Relaxed structures from a DFT study of S on O's site in Ta2O5 (C2/c)

They can include metastable forms and reference structures, such as a clean host or a free molecule. Learned potentials proposed many of the starting structures, and made any amorphous part.

A periodic cell (O49STa20), relaxed in r2SCAN:
70
Lattice="6.4114 -7.3006 0.0282 -7.7548 -2.4335 5.341 -5.068 -7.3006 -5.3974" pbc="T T T"
Ta -0.892 -13.32 -4.116
S -5.405 -7.345 -4.057
Ta -3.654 -10.945 -3.952
Ta -3.499 -6.017 -3.96
O -1.874 -14.9 -3.361
O -1.783 -10.075 -3.381
O 2.107 -11.909 -2.826
O -4.272 -9.541 -2.748
O -7.166 -9.938 -2.631
O -0.755 -12.415 -2.536
O -0.743 -7.568 -2.543
O -3.254 -11.842 -2.023
O 3.12 -9.388 -2.004
O -3.223 -6.954 -1.978
Ta -7.856 -8.487 -1.46
O -6.078 -12.648 -1.366
Ta -1.438 -10.892 -1.432
Ta -1.419 -6.081 -1.396
Ta -4.297 -13.352 -1.298
Ta 2.121 -10.923 -1.252
O 0.346 -10.218 -1.35
Ta -4.302 -8.448 -1.252
O -6.091 -7.784 -1.253
Ta 2.098 -6.069 -1.296
O 0.336 -5.325 -1.336
O -2.468 -14.252 -0.691
O -8.868 -11.837 -0.727
O -2.442 -9.368 -0.682
O 3.896 -6.949 -0.711
O -2.476 -4.547 -0.703
O -4.976 -14.862 -0.18
O -4.942 -9.99 -0.157
O 1.42 -7.565 -0.153
O -4.973 -5.129 -0.164
O 1.416 -2.639 -0.095
O -1.481 -2.251 0.043
O -7.851 -14.336 0.121
O -1.432 -11.878 0.129
O -7.828 -9.482 0.086
O -1.413 -7.023 0.18
O -10.285 -10.045 0.615
O -3.952 -12.518 0.661
O -3.938 -7.638 0.678
O 2.4 -5.2 0.675
O -3.968 -2.778 0.661
Ta -8.515 -10.964 1.224
Ta -8.501 -6.068 1.212
Ta -2.125 -3.676 1.24
O -6.743 -11.692 1.293
O -0.338 -9.253 1.33
Ta -2.104 -8.541 1.268
O -6.74 -6.798 1.328
O -0.348 -4.372 1.35
Ta -4.975 -10.976 1.389
Ta 1.433 -8.52 1.419
Ta -4.969 -6.089 1.407
O -3.146 -10.073 1.987
O -9.481 -7.641 1.977
O -3.123 -5.213 1.997
O -5.677 -9.468 2.487
O 0.72 -7.036 2.549
O -5.617 -4.608 2.535
O -2.111 -7.574 2.837
O -8.54 -5.106 2.766
O -4.622 -2.084 3.346
O -4.621 -6.959 3.352
Ta -2.792 -10.897 3.925
O -0.994 -10.234 3.909
Ta -2.779 -6.065 3.938
Ta -5.634 -3.608 4.088

A periodic cell (O49STa20, charge +2), relaxed in r2SCAN:
70
Lattice="6.4114 -7.3006 0.0282 -7.7548 -2.4335 5.341 -5.068 -7.3006 -5.3974" pbc="T T T"
S -5.251 -7.434 -4.503
Ta -0.959 -13.323 -4.162
Ta -3.685 -10.931 -3.934
Ta -3.352 -5.922 -3.932
O -1.831 -14.939 -3.395
O -1.767 -10.065 -3.399
O 2.047 -11.977 -2.823
O -4.261 -9.499 -2.778
O -0.738 -12.455 -2.572
O -7.195 -9.979 -2.607
O -0.731 -7.551 -2.522
O -3.243 -11.824 -2.038
O 3.095 -9.44 -2.021
O -3.235 -6.947 -2.026
Ta -1.435 -10.875 -1.491
Ta -7.841 -8.483 -1.469
O -6.049 -7.747 -1.499
O -6.066 -12.656 -1.371
O 0.344 -10.206 -1.371
Ta -1.403 -6.082 -1.355
Ta -4.274 -13.346 -1.309
Ta -4.288 -8.437 -1.252
Ta 2.079 -6.091 -1.309
O 0.333 -5.318 -1.305
Ta 2.063 -11.006 -1.213
O -2.432 -14.227 -0.686
O -8.901 -11.807 -0.743
O -2.427 -9.373 -0.681
O 3.874 -6.96 -0.725
O -2.498 -4.573 -0.695
O -4.93 -14.847 -0.176
O -4.979 -9.975 -0.202
O 1.405 -7.581 -0.144
O -5.016 -5.159 -0.147
O 1.41 -2.658 -0.101
O -1.565 -2.26 0.047
O -7.838 -14.351 0.113
O -1.383 -11.851 0.097
O -7.782 -9.453 0.089
O -1.411 -7.039 0.206
O -10.24 -10.018 0.638
O -3.924 -12.492 0.665
O -3.963 -7.633 0.67
O 2.417 -5.212 0.684
O -4.004 -2.811 0.657
Ta -8.497 -10.931 1.245
Ta -8.444 -5.981 1.174
O -6.748 -11.711 1.256
Ta -5.005 -10.966 1.333
Ta -2.106 -8.562 1.265
O -6.737 -6.808 1.324
O -0.363 -4.371 1.348
Ta -2.153 -3.696 1.263
O -0.357 -9.284 1.449
Ta 1.424 -8.539 1.427
Ta -4.971 -6.109 1.455
O -3.164 -10.071 1.984
O -9.429 -7.569 2.002
O -3.159 -5.224 2.017
O -5.689 -9.491 2.475
O 0.759 -7.025 2.541
O -5.671 -4.562 2.566
O -2.13 -7.583 2.843
O -8.405 -4.991 2.76
O -4.646 -6.959 3.362
O -4.629 -2.07 3.375
Ta -2.977 -11.008 3.874
Ta -2.749 -6.095 3.93
Ta -5.548 -3.647 4.149
O -7.566 -2.81 4.576

A periodic cell (O49STa20, charge +4), relaxed in r2SCAN:
70
Lattice="6.4114 -7.3006 0.0282 -7.7548 -2.4335 5.341 -5.068 -7.3006 -5.3974" pbc="T T T"
Ta -0.958 -13.065 -4.251
Ta -3.735 -10.874 -3.924
S -6.332 -8.056 -3.926
Ta -3.302 -5.947 -3.92
O -1.493 -14.977 -3.447
O -1.79 -10.108 -3.383
O 2.015 -12.003 -2.854
O -4.277 -9.391 -2.835
O -7.252 -10.048 -2.568
O -0.773 -12.458 -2.541
O -0.795 -7.572 -2.508
O -3.282 -11.798 -2.025
O 3.143 -9.409 -2.025
O -3.275 -6.914 -2.011
Ta -1.438 -10.868 -1.465
O -6.031 -12.683 -1.447
O 0.35 -10.22 -1.375
Ta -1.392 -6.061 -1.369
O 0.34 -5.331 -1.365
Ta -4.251 -13.367 -1.3
Ta 2.104 -10.964 -1.298
Ta -7.867 -8.563 -1.328
O -6.077 -7.807 -1.328
Ta 2.093 -6.098 -1.349
Ta -4.287 -8.451 -1.206
O -2.409 -14.258 -0.663
O -8.864 -11.831 -0.71
O -2.427 -9.351 -0.696
O 3.934 -6.879 -0.742
O -2.413 -4.448 -0.712
O -4.936 -14.896 -0.181
O -4.953 -10.023 -0.197
O 1.479 -7.562 -0.139
O -4.916 -5.12 -0.136
O 1.42 -2.646 -0.118
O -7.641 -14.305 0.143
O -1.382 -11.812 0.157
O -7.82 -9.473 0.22
O -1.381 -6.951 0.232
O -1.474 -1.801 0.309
O -3.926 -12.527 0.645
O -3.922 -2.771 0.636
O -10.37 -10.072 0.656
O -3.931 -7.633 0.684
O 2.385 -5.159 0.664
Ta -2.109 -8.448 1.241
Ta -8.44 -5.945 1.173
O -6.782 -11.747 1.277
Ta -8.544 -10.999 1.274
Ta -5.044 -11.019 1.341
O -0.352 -9.266 1.311
O -6.752 -6.829 1.307
O -0.407 -4.284 1.279
Ta -2.243 -3.762 1.276
Ta 1.368 -8.586 1.394
Ta -5.018 -6.101 1.433
O -3.135 -10.056 1.943
O -9.46 -7.6 1.952
O -3.116 -5.264 2.022
O -5.67 -9.5 2.442
O 0.989 -7.036 2.518
O -5.63 -4.582 2.527
O -8.515 -5.125 2.847
O -2.105 -7.59 2.859
O -4.609 -6.956 3.357
O -4.601 -2.061 3.353
Ta -2.812 -10.801 3.694
Ta -2.75 -6.029 3.926
O -1.044 -10.209 4.042
Ta -5.65 -3.615 4.101

A periodic cell (O49STa20, charge -2), relaxed in r2SCAN:
70
Lattice="6.4114 -7.3006 0.0282 -7.7548 -2.4335 5.341 -5.068 -7.3006 -5.3974" pbc="T T T"
Ta -0.808 -13.348 -4.124
S -5.392 -7.436 -3.989
Ta -3.637 -10.991 -3.935
Ta -3.574 -6.031 -3.938
O -1.901 -14.92 -3.363
O -1.783 -10.084 -3.4
O 2.108 -11.891 -2.815
O -4.267 -9.601 -2.715
O -7.164 -9.95 -2.641
O -0.74 -12.429 -2.534
O -0.735 -7.581 -2.544
O -3.252 -11.881 -2
O 3.119 -9.387 -1.991
O -3.224 -6.958 -1.979
Ta -1.444 -10.913 -1.454
Ta -7.846 -8.495 -1.498
O -6.077 -12.622 -1.373
O 0.331 -10.219 -1.354
Ta -1.413 -6.087 -1.433
O 0.345 -5.311 -1.35
Ta -4.319 -13.386 -1.283
Ta -4.305 -8.465 -1.254
Ta 2.099 -6.077 -1.258
Ta 2.107 -10.932 -1.225
O -6.099 -7.792 -1.222
O -2.479 -14.269 -0.693
O -8.864 -11.837 -0.746
O -2.44 -9.372 -0.689
O 3.92 -6.951 -0.704
O -2.476 -4.573 -0.709
O -5.004 -14.881 -0.185
O 1.414 -7.579 -0.151
O -4.949 -9.988 -0.135
O -4.979 -5.121 -0.14
O 1.415 -2.657 -0.072
O -1.475 -2.267 0.022
O -7.834 -14.327 0.113
O -1.446 -11.891 0.121
O -7.828 -9.5 0.066
O -1.396 -7.033 0.154
O -10.274 -10.062 0.619
O -3.969 -12.532 0.673
O -3.933 -7.639 0.674
O 2.422 -5.228 0.687
O -3.966 -2.784 0.687
Ta -8.521 -10.957 1.199
Ta -2.096 -8.54 1.244
Ta -8.511 -6.09 1.193
Ta -2.123 -3.689 1.209
O -6.745 -11.7 1.289
O -0.342 -9.271 1.344
O -6.738 -6.811 1.315
O -0.347 -4.385 1.344
Ta -4.982 -10.987 1.407
Ta 1.44 -8.528 1.439
Ta -4.98 -6.094 1.438
O -3.142 -10.074 1.972
O -9.5 -7.641 1.976
O -3.111 -5.222 1.986
O -5.669 -9.481 2.516
O 0.695 -7.036 2.545
O -5.621 -4.63 2.562
O -8.527 -5.113 2.749
O -2.106 -7.573 2.817
O -4.643 -2.091 3.349
O -4.612 -6.976 3.364
Ta -2.791 -10.911 3.897
O -1.002 -10.244 3.932
Ta -2.774 -6.071 3.928
Ta -5.639 -3.617 4.135

A periodic cell (O49STa20, charge -1, atomic moments summing to 0.8 μB), relaxed in r2SCAN:
70
Lattice="6.4114 -7.3006 0.0282 -7.7548 -2.4335 5.341 -5.068 -7.3006 -5.3974" pbc="T T T"
Ta -0.841 -13.326 -4.119
S -5.403 -7.399 -4.035
Ta -3.546 -6.018 -3.955
Ta -3.642 -10.964 -3.948
O -1.889 -14.908 -3.362
O -1.785 -10.074 -3.388
O 2.112 -11.889 -2.819
O -4.27 -9.568 -2.733
O -7.163 -9.94 -2.635
O -0.744 -12.415 -2.532
O -0.739 -7.568 -2.545
O -3.253 -11.855 -2.016
O 3.12 -9.377 -1.999
O -3.224 -6.952 -1.983
Ta -7.852 -8.482 -1.479
O -6.076 -12.631 -1.371
Ta -1.439 -10.899 -1.44
O 0.336 -10.21 -1.351
Ta -1.419 -6.076 -1.417
Ta -4.305 -13.363 -1.291
Ta -4.302 -8.452 -1.257
Ta 2.1 -6.064 -1.278
O 0.339 -5.316 -1.343
Ta 2.114 -10.919 -1.242
O -6.092 -7.784 -1.24
O -2.472 -14.253 -0.693
O -8.866 -11.831 -0.737
O -2.441 -9.365 -0.685
O 3.907 -6.943 -0.708
O -2.477 -4.555 -0.704
O -4.992 -14.864 -0.188
O 1.417 -7.566 -0.154
O -4.978 -5.117 -0.154
O -4.942 -9.984 -0.147
O 1.415 -2.645 -0.088
O -1.478 -2.261 0.031
O -7.843 -14.322 0.113
O -1.441 -11.88 0.127
O -7.827 -9.483 0.074
O -1.407 -7.022 0.164
O -10.275 -10.053 0.613
O -3.959 -12.519 0.667
O -3.936 -7.632 0.674
O 2.409 -5.21 0.681
O -3.964 -2.774 0.673
Ta -8.522 -10.953 1.211
Ta -8.511 -6.076 1.209
Ta -2.125 -3.679 1.229
O -6.744 -11.686 1.288
O -0.339 -9.252 1.339
Ta -2.1 -8.536 1.255
O -6.739 -6.796 1.322
O -0.348 -4.372 1.346
Ta -4.979 -10.976 1.398
Ta 1.441 -8.515 1.427
Ta -4.976 -6.084 1.418
O -3.144 -10.068 1.982
O -9.488 -7.637 1.975
O -3.117 -5.213 1.991
O -5.673 -9.466 2.5
O 0.707 -7.03 2.546
O -5.614 -4.612 2.549
O -2.11 -7.567 2.825
O -8.534 -5.103 2.761
O -4.629 -2.081 3.349
O -4.619 -6.961 3.355
Ta -2.791 -10.897 3.918
O -0.998 -10.233 3.913
Ta -2.776 -6.06 3.932
Ta -5.638 -3.602 4.112

A periodic cell (O49STa20, charge +1, atomic moments summing to 0.7 μB), relaxed in r2SCAN:
70
Lattice="6.4114 -7.3006 0.0282 -7.7548 -2.4335 5.341 -5.068 -7.3006 -5.3974" pbc="T T T"
Ta -0.98 -13.275 -4.122
S -5.398 -7.393 -4.08
Ta -3.411 -5.963 -3.951
Ta -3.678 -10.917 -3.937
O -1.865 -14.904 -3.371
O -1.776 -10.075 -3.382
O 2.086 -11.937 -2.829
O -4.266 -9.512 -2.745
O -7.173 -9.95 -2.633
O -0.753 -12.436 -2.529
O -0.745 -7.566 -2.542
O -3.253 -11.832 -2.025
O 3.114 -9.411 -2.021
O -3.233 -6.956 -1.992
Ta -7.857 -8.493 -1.471
O -6.077 -12.656 -1.362
Ta -1.437 -10.873 -1.445
O 0.347 -10.217 -1.359
O -6.062 -7.762 -1.409
Ta -1.412 -6.092 -1.376
Ta -4.29 -13.347 -1.309
Ta 2.094 -6.081 -1.312
O 0.337 -5.334 -1.335
Ta 2.113 -10.938 -1.248
Ta -4.285 -8.451 -1.214
O -2.461 -14.249 -0.696
O -8.883 -11.832 -0.724
O -2.432 -9.367 -0.673
O 3.903 -6.958 -0.7
O -2.478 -4.557 -0.705
O -4.97 -14.876 -0.187
O -4.958 -9.985 -0.16
O 1.419 -7.57 -0.156
O -4.978 -5.135 -0.158
O 1.411 -2.636 -0.09
O -1.5 -2.249 0.038
O -7.839 -14.353 0.129
O -1.414 -11.866 0.12
O -7.808 -9.467 0.084
O -1.411 -7.031 0.196
O -10.28 -10.035 0.62
O -3.944 -12.523 0.654
O -3.943 -7.636 0.687
O 2.381 -5.194 0.678
O -3.976 -2.786 0.653
Ta -8.512 -10.957 1.223
Ta -8.467 -6.04 1.185
Ta -2.134 -3.682 1.239
O -6.747 -11.7 1.278
Ta -2.099 -8.545 1.288
O -6.728 -6.812 1.308
Ta -4.982 -10.993 1.379
O -0.341 -9.267 1.369
Ta 1.429 -8.527 1.413
Ta -4.966 -6.081 1.422
O -0.356 -4.371 1.353
O -3.148 -10.077 1.982
O -9.459 -7.625 1.979
O -3.134 -5.214 2.011
O -5.677 -9.481 2.478
O 0.732 -7.033 2.542
O -5.647 -4.593 2.543
O -8.508 -5.094 2.754
O -2.117 -7.574 2.853
O -4.627 -6.96 3.362
O -4.615 -2.079 3.351
Ta -2.813 -10.921 3.902
Ta -2.778 -6.065 3.946
O -1.027 -10.21 4.064
Ta -5.633 -3.605 4.098

A periodic cell (O49STa20, charge +3, atomic moments summing to 0.7 μB), relaxed in r2SCAN:
70
Lattice="6.4114 -7.3006 0.0282 -7.7548 -2.4335 5.341 -5.068 -7.3006 -5.3974" pbc="T T T"
S -5.234 -7.349 -4.598
Ta -1.083 -13.307 -4.165
Ta -3.73 -10.874 -3.935
Ta -3.234 -5.915 -3.913
O -1.82 -14.961 -3.393
O -1.79 -10.048 -3.406
O -4.326 -9.37 -2.885
O 2.047 -12.03 -2.833
O -0.783 -12.458 -2.576
O -7.202 -9.986 -2.586
O -0.721 -7.545 -2.503
O -3.285 -11.785 -2.053
O 3.07 -9.469 -2.027
O -3.213 -6.94 -2.019
Ta -1.446 -10.869 -1.516
Ta -7.837 -8.482 -1.459
O -6.053 -7.73 -1.476
O -6.057 -12.689 -1.359
O 0.339 -10.22 -1.398
Ta -4.256 -13.356 -1.312
Ta -4.293 -8.411 -1.253
Ta -1.388 -6.077 -1.313
Ta 2.064 -6.119 -1.34
O 0.341 -5.312 -1.299
Ta 2.037 -11.066 -1.224
O -2.416 -14.213 -0.683
O -8.867 -11.844 -0.739
O -2.444 -9.367 -0.703
O 3.855 -6.978 -0.722
O -2.485 -4.56 -0.69
O -4.979 -9.992 -0.262
O -4.897 -14.863 -0.158
O 1.407 -7.586 -0.143
O -5.011 -5.192 -0.149
O 1.382 -2.651 -0.136
O -7.8 -14.437 0.118
O -1.375 -11.82 0.096
O -7.795 -9.457 0.101
O -1.541 -2.205 0.104
O -1.404 -7.044 0.234
O -10.239 -10.039 0.644
O -4.005 -2.827 0.649
O -3.91 -12.492 0.661
O -3.958 -7.651 0.661
O 2.37 -5.182 0.678
O -6.74 -11.732 1.249
Ta -8.408 -5.94 1.17
Ta -5.003 -10.969 1.282
Ta -8.472 -10.93 1.273
Ta -2.106 -8.595 1.251
O -6.724 -6.808 1.332
O -0.379 -4.36 1.348
Ta -2.175 -3.69 1.275
O -0.358 -9.312 1.425
Ta 1.412 -8.562 1.422
Ta -4.955 -6.127 1.474
O -3.179 -10.087 1.978
O -9.378 -7.542 2.02
O -3.138 -5.249 2.033
O -5.696 -9.504 2.44
O 0.774 -7.04 2.542
O -5.643 -4.568 2.545
O -2.111 -7.632 2.848
O -8.395 -4.98 2.78
O -4.635 -6.987 3.362
O -4.63 -2.075 3.372
Ta -3.06 -11.059 3.865
Ta -2.716 -6.16 3.933
Ta -5.458 -3.696 4.145
O -7.577 -2.79 4.603

A periodic cell (O49STa20, charge +5, atomic moments summing to 0.7 μB), relaxed in r2SCAN:
70
Lattice="6.4114 -7.3006 0.0282 -7.7548 -2.4335 5.341 -5.068 -7.3006 -5.3974" pbc="T T T"
S -5.262 -8.203 -4.825
Ta -1.078 -13.288 -4.127
Ta -3.729 -10.922 -3.873
Ta -3.262 -5.888 -3.883
O -1.768 -14.965 -3.373
O -1.812 -10.046 -3.361
O -4.354 -9.394 -2.855
O 1.999 -12.024 -2.814
O -7.195 -9.994 -2.564
O -0.799 -12.446 -2.53
O -0.753 -7.511 -2.493
O -3.294 -11.792 -2.019
O 3.065 -9.446 -2.039
O -3.24 -6.905 -2.002
Ta -1.434 -10.847 -1.499
O 0.349 -10.206 -1.355
Ta -7.826 -8.479 -1.446
O -6.059 -7.723 -1.434
Ta -4.272 -13.383 -1.291
O -6.067 -12.7 -1.344
Ta 2.077 -6.151 -1.331
Ta -1.368 -6.006 -1.335
O 0.372 -5.303 -1.327
Ta 2.039 -11.065 -1.203
Ta -4.292 -8.398 -1.238
O -2.424 -14.206 -0.66
O -8.883 -11.88 -0.717
O -2.447 -9.336 -0.693
O 3.91 -6.996 -0.678
O -2.415 -4.442 -0.684
O -5.024 -9.985 -0.273
O -4.931 -14.887 -0.154
O 1.432 -7.579 -0.138
O -4.947 -5.173 -0.096
O 1.406 -2.663 -0.077
O -7.89 -9.457 0.119
O -7.708 -14.524 0.166
O -1.378 -11.77 0.153
O -1.382 -6.952 0.244
O -1.317 -1.912 0.265
O -3.885 -2.77 0.637
O -3.941 -12.488 0.667
O -10.394 -10.054 0.685
O -3.948 -7.657 0.675
O 2.396 -5.196 0.711
Ta -8.412 -5.915 1.133
O -6.832 -11.747 1.237
Ta -5.112 -11.007 1.222
Ta -2.043 -8.492 1.195
Ta -8.552 -10.909 1.29
O -6.747 -6.836 1.31
O -0.402 -4.319 1.323
Ta -2.24 -3.77 1.35
O -0.33 -9.289 1.384
Ta 1.433 -8.547 1.441
Ta -4.992 -6.181 1.498
O -3.151 -10.072 1.923
O -9.433 -7.539 2.001
O -3.127 -5.268 2.083
O -5.655 -9.535 2.446
O 0.8 -7.034 2.534
O -5.667 -4.606 2.532
O -8.46 -5.07 2.83
O -2.109 -7.644 2.855
O -4.617 -7.006 3.383
O -4.63 -2.097 3.361
Ta -3.096 -10.936 3.587
Ta -2.709 -6.212 4.001
Ta -5.441 -3.72 4.107
O -7.552 -2.94 4.425

A periodic cell (O49STa20), relaxed in r2SCAN:
70
Lattice="6.4114 -7.3006 0.0282 -7.7548 -2.4335 5.341 -5.068 -7.3006 -5.3974" pbc="T T T"
Ta -0.767 -13.405 -4.105
O -5.386 -6.771 -4.008
Ta -3.605 -6.067 -3.98
Ta -3.646 -10.979 -3.941
O -1.784 -14.96 -3.389
O -1.782 -10.069 -3.374
O 2.195 -11.76 -2.942
O -4.271 -9.455 -2.824
O -0.804 -12.411 -2.561
O -7.242 -10.042 -2.607
O -0.75 -7.542 -2.544
O -3.279 -11.806 -2.011
O 3.182 -9.284 -2.01
O -3.257 -6.934 -2.046
Ta -7.877 -8.529 -1.471
O -6.047 -12.65 -1.353
Ta -1.431 -10.897 -1.432
Ta 2.142 -10.791 -1.366
O 0.334 -10.139 -1.399
O -6.098 -7.897 -1.43
Ta -1.434 -6.039 -1.435
Ta -4.271 -13.367 -1.286
Ta -4.277 -8.453 -1.278
O 0.345 -5.359 -1.292
Ta 2.106 -6.107 -1.211
O -2.437 -14.251 -0.697
O -8.847 -11.825 -0.71
O -2.441 -9.365 -0.708
O -2.48 -4.489 -0.741
O 3.975 -6.948 -0.646
S -5.264 -5.454 -0.516
O -4.941 -14.895 -0.215
O -4.944 -9.999 -0.204
O 1.454 -7.616 -0.149
O 1.444 -2.702 -0.111
O -7.829 -14.325 0.136
O -1.472 -11.879 0.143
O -7.857 -9.476 0.106
O -1.472 -7.007 0.137
O -1.453 -2.167 0.137
O -10.349 -10.073 0.647
O -3.986 -2.815 0.62
O -3.962 -12.511 0.668
O -3.948 -7.749 0.747
O 2.45 -5.22 0.722
Ta -8.508 -10.968 1.247
Ta -8.521 -6.084 1.235
Ta -2.154 -3.704 1.227
O -6.718 -11.639 1.331
O -0.322 -9.261 1.329
Ta -2.1 -8.52 1.269
O -0.354 -4.368 1.343
Ta -4.936 -10.924 1.37
Ta 1.438 -8.559 1.447
O -6.795 -6.878 1.448
Ta -4.993 -6.23 1.557
O -3.095 -10.074 1.988
O -9.527 -7.641 1.958
O -3.149 -5.25 1.985
O -5.615 -9.429 2.513
O 0.783 -7.024 2.529
O -5.63 -4.648 2.569
O -2.074 -7.561 2.841
O -8.518 -5.117 2.804
O -4.641 -2.103 3.336
O -4.585 -6.995 3.454
Ta -2.739 -10.909 3.958
O -0.971 -10.197 4.047
Ta -2.747 -6.061 3.967
Ta -5.627 -3.65 4.121

A periodic cell (O49STa20, charge +2), relaxed in r2SCAN:
70
Lattice="6.4114 -7.3006 0.0282 -7.7548 -2.4335 5.341 -5.068 -7.3006 -5.3974" pbc="T T T"
Ta -0.79 -13.42 -4.145
O -5.409 -6.821 -4.079
Ta -3.709 -11.026 -3.988
Ta -3.664 -6.112 -3.974
O -1.801 -14.972 -3.394
O -1.755 -10.061 -3.408
O 2.145 -11.84 -2.877
O -4.27 -9.495 -2.872
O -0.794 -12.411 -2.611
O -7.23 -10.052 -2.605
O -0.795 -7.55 -2.541
O -3.246 -11.802 -2.031
O 3.156 -9.316 -2.046
O -3.311 -6.941 -2.039
Ta -1.446 -10.808 -1.623
O 0.32 -10.115 -1.459
Ta -7.861 -8.518 -1.512
O -6.081 -7.872 -1.471
Ta 2.134 -10.784 -1.364
Ta -1.463 -6.081 -1.422
Ta -4.245 -13.366 -1.286
O -6.02 -12.631 -1.328
Ta -4.302 -8.51 -1.321
O 0.301 -5.371 -1.28
Ta 2.047 -6.169 -1.182
O -2.395 -14.22 -0.701
O -8.846 -11.808 -0.706
O -2.451 -9.429 -0.669
O 3.938 -6.974 -0.664
O -2.667 -4.599 -0.696
S -5.717 -5.282 -0.365
O -4.908 -14.832 -0.15
O -4.974 -9.983 -0.208
O 1.404 -7.655 -0.145
O 1.438 -2.722 -0.13
O -0.858 -12.023 -0.004
O -7.83 -14.334 0.127
O -7.838 -9.423 0.108
O -1.462 -7.035 0.146
O -1.491 -2.24 0.07
O -3.774 -12.404 0.612
O -10.353 -10.066 0.646
O -3.98 -7.623 0.646
O -4.013 -2.817 0.634
O 2.427 -5.253 0.71
Ta -8.478 -10.906 1.191
Ta -8.544 -6.169 1.245
Ta -2.199 -3.707 1.226
O -6.709 -11.641 1.301
Ta -2.102 -8.515 1.275
O -0.401 -4.408 1.305
Ta -4.942 -10.904 1.371
O -0.356 -9.269 1.373
Ta 1.412 -8.579 1.477
O -6.78 -6.9 1.498
Ta -4.982 -6.311 1.71
O -3.128 -10.036 1.994
O -9.524 -7.619 1.988
O -3.194 -5.256 2.004
O -5.634 -9.426 2.498
O 0.777 -7.022 2.539
O -5.652 -4.641 2.565
O -8.503 -5.064 2.719
O -2.125 -7.534 2.834
O -4.635 -2.096 3.348
O -4.639 -6.998 3.501
Ta -2.74 -10.909 3.935
Ta -2.707 -6.034 3.993
O -0.986 -10.197 4.067
Ta -5.641 -3.657 4.121

A periodic cell (O49STa20, charge +4), relaxed in r2SCAN:
70
Lattice="6.4114 -7.3006 0.0282 -7.7548 -2.4335 5.341 -5.068 -7.3006 -5.3974" pbc="T T T"
Ta -0.695 -13.448 -4.092
Ta -3.608 -10.952 -3.971
O -5.359 -6.843 -4.039
Ta -3.627 -6.008 -3.976
O -1.788 -14.936 -3.381
O -1.769 -10.076 -3.405
O -4.34 -9.442 -2.995
O 2.096 -11.904 -2.734
O -0.747 -12.442 -2.554
O -7.121 -9.92 -2.595
O -0.76 -7.532 -2.575
O -3.296 -11.807 -2.058
O 3.101 -9.276 -2.055
O -3.247 -6.947 -2.066
Ta -1.397 -10.943 -1.475
Ta -1.435 -6.034 -1.478
Ta -4.336 -13.357 -1.383
O -6.134 -12.665 -1.437
Ta -4.247 -8.487 -1.434
Ta -7.806 -8.436 -1.438
O 0.363 -5.377 -1.353
Ta 2.248 -10.759 -1.284
O -6.016 -7.737 -1.34
O 0.392 -10.339 -1.227
Ta 2.022 -6.234 -0.914
O -2.52 -14.228 -0.751
O -8.868 -11.826 -0.752
O -2.447 -9.381 -0.755
O 3.941 -6.967 -0.664
O -2.538 -4.52 -0.673
O -5 -14.813 -0.187
O -5.002 -9.902 -0.175
O 1.357 -7.767 -0.155
O 1.462 -2.743 -0.212
O -7.866 -14.362 0.093
O -1.456 -11.878 0.126
O -7.831 -9.457 0.098
O -1.399 -7.022 0.091
O -1.385 -2.096 0.053
O -3.886 -7.661 0.498
O -4.016 -12.476 0.597
O -10.365 -10.052 0.592
O -3.883 -2.73 0.646
O 2.441 -5.275 0.723
Ta -2.001 -8.532 1.143
O -6.975 -6.94 1.147
Ta -8.49 -10.954 1.215
Ta -8.65 -6.015 1.154
Ta -1.971 -3.491 1.196
Ta -4.949 -10.957 1.317
S -4.744 -5.097 1.31
O -0.301 -4.398 1.297
O -6.722 -11.64 1.35
O -0.308 -9.311 1.387
Ta 1.459 -8.619 1.577
Ta -5.32 -7.531 1.678
O -3.148 -10.027 1.948
O -3.252 -5.035 1.929
O -9.582 -7.596 1.962
O -5.619 -4.367 2.374
O -5.627 -9.288 2.484
O 0.72 -7.026 2.456
O -2.232 -7.516 2.691
O -8.559 -5.089 2.755
O -4.742 -7.012 3.412
O -4.576 -2.07 3.375
Ta -2.692 -10.822 3.834
Ta -2.805 -6.107 3.939
O -0.943 -10.164 4.002
Ta -5.603 -3.612 4.218

A periodic cell (O49STa20, charge -1, atomic moments summing to 0.8 μB), relaxed in r2SCAN:
70
Lattice="6.4114 -7.3006 0.0282 -7.7548 -2.4335 5.341 -5.068 -7.3006 -5.3974" pbc="T T T"
Ta -0.759 -13.393 -4.128
O -5.388 -6.791 -4.017
Ta -3.614 -6.071 -3.968
Ta -3.643 -10.98 -3.938
O -1.784 -14.952 -3.39
O -1.786 -10.066 -3.388
O 2.172 -11.776 -2.943
O -4.277 -9.461 -2.824
O -0.803 -12.407 -2.573
O -7.233 -10.039 -2.605
O -0.743 -7.538 -2.549
O -3.279 -11.806 -2.011
O 3.19 -9.305 -2.015
O -3.257 -6.943 -2.041
Ta -7.872 -8.532 -1.483
O -6.039 -12.651 -1.351
Ta -1.436 -10.902 -1.44
Ta 2.114 -10.809 -1.358
O 0.321 -10.125 -1.41
O -6.096 -7.892 -1.43
Ta -1.437 -6.028 -1.446
Ta -4.273 -13.371 -1.273
Ta -4.283 -8.464 -1.27
O 0.343 -5.341 -1.289
Ta 2.094 -6.096 -1.211
O -2.463 -4.485 -0.751
O -2.436 -14.256 -0.706
O -8.845 -11.819 -0.713
O -2.44 -9.361 -0.71
O 3.976 -6.949 -0.648
S -5.228 -5.412 -0.451
O -4.939 -14.902 -0.208
O -4.946 -10.001 -0.201
O 1.448 -7.602 -0.144
O 1.438 -2.701 -0.108
O -7.814 -14.322 0.131
O -1.486 -11.866 0.138
O -7.856 -9.472 0.103
O -1.468 -7.008 0.132
O -1.453 -2.169 0.13
O -10.348 -10.076 0.647
O -3.981 -2.797 0.621
O -3.97 -12.508 0.666
O -3.943 -7.76 0.749
O 2.449 -5.222 0.728
Ta -8.507 -10.962 1.241
Ta -8.524 -6.086 1.226
Ta -2.15 -3.704 1.217
O -6.72 -11.643 1.316
O -0.319 -9.259 1.331
Ta -2.089 -8.519 1.257
O -0.354 -4.37 1.343
Ta -4.941 -10.923 1.386
Ta 1.447 -8.552 1.448
O -6.815 -6.88 1.427
Ta -4.996 -6.275 1.61
O -3.093 -10.068 1.985
O -9.543 -7.647 1.956
O -3.134 -5.242 1.973
O -5.616 -9.438 2.511
O 0.782 -7.027 2.536
O -5.633 -4.668 2.593
O -2.073 -7.554 2.83
O -8.508 -5.109 2.797
O -4.636 -2.106 3.335
O -4.559 -6.994 3.511
Ta -2.749 -10.914 3.945
Ta -2.752 -6.052 3.95
O -0.974 -10.202 4.041
Ta -5.634 -3.649 4.125
